Relaxed surfaces of NbIr3Ga2 (C2/m)

Miller indices refer to the conventional cell with roughly a = 9.6 Å, b = 5.5 Å, c = 14.0 Å, beta = 104.9°. A slab's termination, or an adsorbate's site, needn't be the most stable one. Unless it was free, the lattice is the bulk crystal's, which may come from another functional.

A (001) slab (8 Ga, 12 Ir and 4 Nb atoms), relaxed in r2SCAN:
24
Lattice="5.6167 0 0 2.8083 4.8651 0 0 0 25.7067" pbc="T T F"
Ga 1.367 0.823 7.289
Ga 4.249 0.823 7.289
Ga 2.808 3.234 7.338
Ga 5.617 3.191 7.289
Ir 1.401 2.421 9.507
Ir 4.215 2.421 9.507
Ir 2.808 4.859 9.507
Nb 5.617 4.855 9.63
Nb 5.617 1.612 11.646
Ir 2.808 1.62 11.756
Ir 4.205 4.04 11.756
Ir 7.028 4.04 11.756
Ir 1.397 0.805 13.951
Ir 4.22 0.805 13.951
Ir 5.617 3.225 13.951
Nb 2.808 3.233 14.061
Nb 5.617 4.855 16.077
Ir 1.407 2.424 16.2
Ir 4.21 2.424 16.2
Ir 2.808 4.852 16.2
Ga 5.617 1.611 18.369
Ga 2.808 1.654 18.418
Ga 4.176 4.023 18.418
Ga 7.057 4.023 18.418

A (001) slab with H added as an adsorbate (24 Ga, 1 H, 36 Ir and 12 Nb atoms), relaxed in r2SCAN with the first 36 atoms held:
73
Lattice="8.425 4.8651 0 -8.425 4.8651 0 0 0 25.7067" pbc="T T F"
Ga -1.367 0.823 6.039
Ga 1.367 0.823 6.039
Ga 0 3.191 6.039
Ga -4.176 5.688 6.039
Ga -1.441 5.688 6.039
Ga 1.441 5.688 6.039
Ga 4.176 5.688 6.039
Ga -2.808 8.056 6.039
Ga 2.808 8.056 6.039
Ga -2.808 3.234 6.088
Ga 2.808 3.234 6.088
Ga 0 8.099 6.088
Ir -1.401 2.421 8.257
Ir 1.401 2.421 8.257
Ir -2.808 4.859 8.257
Ir 2.808 4.859 8.257
Ir -4.21 7.286 8.257
Ir -1.407 7.286 8.257
Ir 1.407 7.286 8.257
Ir 4.21 7.286 8.257
Ir 0 9.724 8.257
Nb -5.617 4.855 8.38
Nb 0 4.855 8.38
Nb 5.617 4.855 8.38
Nb 0 1.612 10.396
Nb -2.808 6.477 10.396
Nb 2.808 6.477 10.396
Ir -4.205 4.04 10.506
Ir -1.411 4.04 10.506
Ir 1.411 4.04 10.506
Ir 4.205 4.04 10.506
Ir -5.617 6.485 10.506
Ir 0 6.485 10.506
Ir 5.617 6.485 10.506
Ir -1.397 8.905 10.506
Ir 1.397 8.905 10.506
Ir 0.011 3.236 12.698
Ir -7.024 5.656 12.698
Ir -4.209 5.656 12.698
Ir -1.396 5.674 12.698
Ir 1.423 5.677 12.73
Ir 4.194 5.677 12.731
Ir 7.014 5.674 12.698
Ir -2.819 8.101 12.698
Ir 2.809 8.077 12.731
Nb -2.809 3.233 12.806
Nb 2.809 3.235 12.806
Nb 0.001 8.098 12.806
Nb -5.616 4.847 14.829
Nb 0.008 4.859 14.829
Nb 5.61 4.859 14.829
Ir -1.378 2.442 14.923
Ir 1.408 2.39 14.923
Ir -2.778 4.868 14.923
Ir 8.395 4.868 14.923
Ir -4.216 7.255 14.923
Ir -1.43 7.307 14.923
Ir -4.186 2.438 15.044
Ir 2.809 4.826 15.043
Ir 1.379 7.303 15.043
Ga 2.811 6.478 17.004
Ga 0.002 1.612 17.085
Ga -2.638 1.802 17.148
Ga 1.484 3.803 17.147
Ga 4.131 3.803 17.148
Ga -3.962 4.096 17.148
Ga -2.807 6.478 17.085
Ga -0.168 6.666 17.147
Ga 1.155 8.959 17.148
Ga -1.278 4.117 17.19
Ga 6.898 4.115 17.189
Ga -5.616 6.335 17.19
H 2.811 6.478 18.548
